Relaxed structures from a DFT study of CH3CHNHCH3 adsorbed on Rh(111)

They can include metastable forms and reference structures, such as a clean host or a free molecule. Learned potentials proposed many of the starting structures, and made any amorphous part.

A slab (C3H8NRh64), relaxed in rev-vdW-DF2 with the first 32 atoms held:
76
Lattice="10.7803 0 0 -5.3901 9.336 0 0 0 25" pbc="T T F"
Rh 0 1.556 6
Rh 2.695 1.556 6
Rh 5.39 1.556 6
Rh 8.085 1.556 6
Rh -1.347 3.89 6
Rh 1.347 3.89 6
Rh 4.043 3.89 6
Rh 6.738 3.89 6
Rh -2.695 6.224 6
Rh 0 6.224 6
Rh 2.695 6.224 6
Rh 5.39 6.224 6
Rh -4.043 8.558 6
Rh -1.348 8.558 6
Rh 1.348 8.558 6
Rh 4.043 8.558 6
Rh 1.347 0.778 8.2
Rh 4.043 0.778 8.2
Rh 6.738 0.778 8.2
Rh 9.433 0.778 8.2
Rh 0 3.112 8.2
Rh 2.695 3.112 8.2
Rh 5.39 3.112 8.2
Rh 8.085 3.112 8.2
Rh -1.347 5.446 8.2
Rh 1.347 5.446 8.2
Rh 4.043 5.446 8.2
Rh 6.738 5.446 8.2
Rh -2.695 7.78 8.2
Rh 0 7.78 8.2
Rh 2.695 7.78 8.2
Rh 5.39 7.78 8.2
Rh 2.691 0.004 10.364
Rh 5.39 0.007 10.366
Rh 8.082 0.018 10.38
Rh 10.771 0.003 10.357
Rh 1.338 2.341 10.363
Rh 4.042 2.339 10.367
Rh 6.746 2.333 10.377
Rh 9.424 2.333 10.374
Rh -2.691 4.661 10.378
Rh -0.024 4.66 10.399
Rh 2.683 4.676 10.363
Rh 5.39 4.668 10.361
Rh -1.352 7.002 10.366
Rh 1.341 7.009 10.367
Rh 4.03 7.012 10.366
Rh 6.733 7.002 10.364
Rh 0.028 1.539 12.513
Rh 2.692 1.562 12.532
Rh 5.372 1.56 12.533
Rh 1.353 3.897 12.533
Rh 4.026 3.903 12.53
Rh 6.688 3.917 12.512
Rh -2.71 6.245 12.526
Rh -0.005 6.24 12.534
Rh 2.685 6.233 12.534
Rh 5.372 6.237 12.53
Rh -4.048 8.559 12.528
Rh -1.354 8.564 12.531
Rh 1.337 8.573 12.534
Rh 4.036 8.564 12.529
Rh -1.36 3.886 12.629
Rh 8.086 1.584 12.666
C 8.293 2.189 14.662
N -1.587 3.366 14.674
H -0.635 3.053 14.905
H 7.292 2.545 14.954
H 9.772 0.711 15.28
H 7.822 4.852 15.276
H 8.085 0.23 15.554
C 8.778 1.082 15.581
C -1.987 4.451 15.599
H -1.241 5.255 15.554
H 8.841 1.441 16.628
H -2.067 4.063 16.628

A slab (C3H8NRh64), relaxed in rev-vdW-DF2 with the first 32 atoms held:
76
Lattice="10.7803 0 0 -5.3901 9.336 0 0 0 25" pbc="T T F"
Rh 0 1.556 6
Rh 2.695 1.556 6
Rh 5.39 1.556 6
Rh 8.085 1.556 6
Rh -1.347 3.89 6
Rh 1.347 3.89 6
Rh 4.043 3.89 6
Rh 6.738 3.89 6
Rh -2.695 6.224 6
Rh 0 6.224 6
Rh 2.695 6.224 6
Rh 5.39 6.224 6
Rh -4.043 8.558 6
Rh -1.348 8.558 6
Rh 1.348 8.558 6
Rh 4.043 8.558 6
Rh 1.347 0.778 8.2
Rh 4.043 0.778 8.2
Rh 6.738 0.778 8.2
Rh 9.433 0.778 8.2
Rh 0 3.112 8.2
Rh 2.695 3.112 8.2
Rh 5.39 3.112 8.2
Rh 8.085 3.112 8.2
Rh -1.347 5.446 8.2
Rh 1.347 5.446 8.2
Rh 4.043 5.446 8.2
Rh 6.738 5.446 8.2
Rh -2.695 7.78 8.2
Rh 0 7.78 8.2
Rh 2.695 7.78 8.2
Rh 5.39 7.78 8.2
Rh 2.689 0.007 10.367
Rh 5.378 0.009 10.366
Rh 8.081 0 10.364
Rh 10.776 0.001 10.365
Rh 1.347 2.341 10.366
Rh 6.728 2.336 10.357
Rh 9.429 2.338 10.364
Rh 4.039 2.352 10.382
Rh 0 4.673 10.366
Rh 2.706 4.666 10.377
Rh 5.383 4.666 10.374
Rh 8.076 4.676 10.361
Rh -1.36 7.011 10.362
Rh 1.348 7.002 10.362
Rh 4.047 6.995 10.379
Rh 6.714 6.995 10.397
Rh -0.007 1.561 12.53
Rh 2.687 1.572 12.534
Rh 5.384 1.565 12.532
Rh 8.079 1.558 12.529
Rh -1.352 3.897 12.532
Rh 1.328 3.893 12.528
Rh 6.767 3.869 12.509
Rh -2.69 6.231 12.532
Rh -0.018 6.237 12.529
Rh 2.647 6.252 12.516
Rh -4.047 8.575 12.534
Rh -1.358 8.568 12.534
Rh 1.329 8.572 12.53
Rh 4.029 8.579 12.526
Rh 5.374 6.219 12.626
Rh 4.04 3.928 12.683
C 4.327 4.486 14.692
N 5.201 5.689 14.683
H 6.171 5.384 14.835
H 4.919 3.635 15.066
H 2.407 5.464 15.094
H 3.931 7.252 15.347
H 2.453 3.715 15.382
C 3.038 4.641 15.471
H 5.677 7.57 15.476
C 4.899 6.806 15.605
H 3.229 4.818 16.546
H 4.886 6.457 16.65
